Relaxed crystal structures

BiTaO4 (P-1), relaxed in r2SCAN+rVV10:
{"group": "P-1", "cell": {"a": 5.573, "b": 7.652, "c": 7.757, "alpha": 102.78, "beta": 90.09, "gamma": 93.45}, "sites": [["Bi", "2i", 0.2138, 0.1702, 0.3884], ["Bi", "2i", 0.2655, 0.1207, 0.8828], ["Ta", "2i", 0.2575, 0.6759, 0.3069], ["Ta", "2i", 0.2756, 0.6571, 0.8059], ["O", "2i", 0.0438, 0.8473, 0.8595], ["O", "2i", 0.0615, 0.8942, 0.3279], ["O", "2i", 0.0611, 0.4521, 0.7831], ["O", "2i", 0.2026, 0.6695, 0.5501], ["O", "2i", 0.3447, 0.6821, 0.0537], ["O", "2i", 0.4216, 0.4504, 0.2729], ["O", "2i", 0.4568, 0.1652, 0.6335], ["O", "2i", 0.4891, 0.1057, 0.1779]]}

SrBi2Ta2O9 (Cmc21), relaxed in r2SCAN+rVV10:
{"group": "Cmc2_1", "cell": {"a": 24.869, "b": 5.537, "c": 5.529}, "sites": [["Sr", "4a", 0, 0.2482, 0], ["Bi", "8b", 0.1998, 0.2799, 0.0671], ["Ta", "8b", 0.0842, 0.2519, 0.4945], ["O", "4a", 0, 0.2062, 0.4822], ["O", "8b", 0.0682, 0.4877, 0.7479], ["O", "8b", 0.0846, 0.0185, 0.2189], ["O", "8b", 0.1585, 0.3153, 0.478], ["O", "8b", 0.2493, 0.0142, 0.2851]]}

Bi3InTa4O16 (P1), relaxed in r2SCAN+rVV10:
{"group": "P1", "cell": {"a": 5.462, "b": 7.666, "c": 7.613, "alpha": 101.48, "beta": 92.55, "gamma": 90.76}, "sites": [["Bi", "1a", 0, 0, 0], ["Bi", "1a", 0.0407, 0.4881, 0.9427], ["Bi", "1a", 0.5326, 0.734, 0.7001], ["In", "1a", 0.5682, 0.2426, 0.6463], ["Ta", "1a", 0.0382, 0.9333, 0.4988], ["Ta", "1a", 0.0609, 0.4273, 0.4788], ["Ta", "1a", 0.504, 0.802, 0.1678], ["Ta", "1a", 0.5333, 0.3018, 0.1449], ["O", "1a", 0.1367, 0.6727, 0.4997], ["O", "1a", 0.191, 0.895, 0.2653], ["O", "1a", 0.2433, 0.2422, 0.991], ["O", "1a", 0.2804, 0.7974, 0.9285], ["O", "1a", 0.2812, 0.4316, 0.7104], ["O", "1a", 0.3484, 0.0099, 0.6246], ["O", "1a", 0.3667, 0.3177, 0.3821], ["O", "1a", 0.4204, 0.5544, 0.1529], ["O", "1a", 0.5905, 0.0589, 0.1553], ["O", "1a", 0.7199, 0.8222, 0.372], ["O", "1a", 0.719, 0.2824, 0.9194], ["O", "1a", 0.7389, 0.7428, 0.9785], ["O", "1a", 0.806, 0.4823, 0.6589], ["O", "1a", 0.8586, 0.4001, 0.2626], ["O", "1a", 0.8647, 0.9273, 0.7189], ["O", "1a", 0.9168, 0.1696, 0.4994]]}

Bi3InTa4O16 (P2), relaxed in r2SCAN+rVV10:
{"group": "P2", "cell": {"a": 11.446, "b": 4.969, "c": 5.608, "beta": 86.7}, "sites": [["In", "1a", 0, 0.7221, 0], ["Bi", "1b", 0, 0.28, 0.5], ["Bi", "1c", 0.5, 0.7715, 0], ["Bi", "1d", 0.5, 0.23, 0.5], ["Ta", "2e", 0.2464, 0.2432, 0.1019], ["Ta", "2e", 0.2492, 0.7465, 0.601], ["O", "2e", 0.3064, 0.4696, 0.85], ["O", "2e", 0.1676, 0.9668, 0.929], ["O", "2e", 0.3105, 0.532, 0.3509], ["O", "2e", 0.1983, 0.0429, 0.4195], ["O", "2e", 0.1031, 0.4331, 0.168], ["O", "2e", 0.0936, 0.6011, 0.6611], ["O", "2e", 0.402, 0.0884, 0.1706], ["O", "2e", 0.3971, 0.9225, 0.6829]]}

Bi3InTa4O16 (P2), relaxed in r2SCANh:
{"group": "P2", "cell": {"a": 11.487, "b": 4.97, "c": 5.629, "beta": 87.08}, "sites": [["In", "1a", 0, 0.72, 0], ["Bi", "1b", 0, 0.2865, 0.5], ["Bi", "1c", 0.5, 0.7776, 0], ["Bi", "1d", 0.5, 0.2231, 0.5], ["Ta", "2e", 0.245, 0.2437, 0.1067], ["Ta", "2e", 0.2486, 0.746, 0.6053], ["O", "2e", 0.3036, 0.4737, 0.8608], ["O", "2e", 0.1672, 0.969, 0.933], ["O", "2e", 0.3078, 0.5269, 0.362], ["O", "2e", 0.1989, 0.0396, 0.4221], ["O", "2e", 0.1025, 0.4331, 0.1709], ["O", "2e", 0.0931, 0.6028, 0.6638], ["O", "2e", 0.4014, 0.0873, 0.171], ["O", "2e", 0.3973, 0.9217, 0.6829]]}
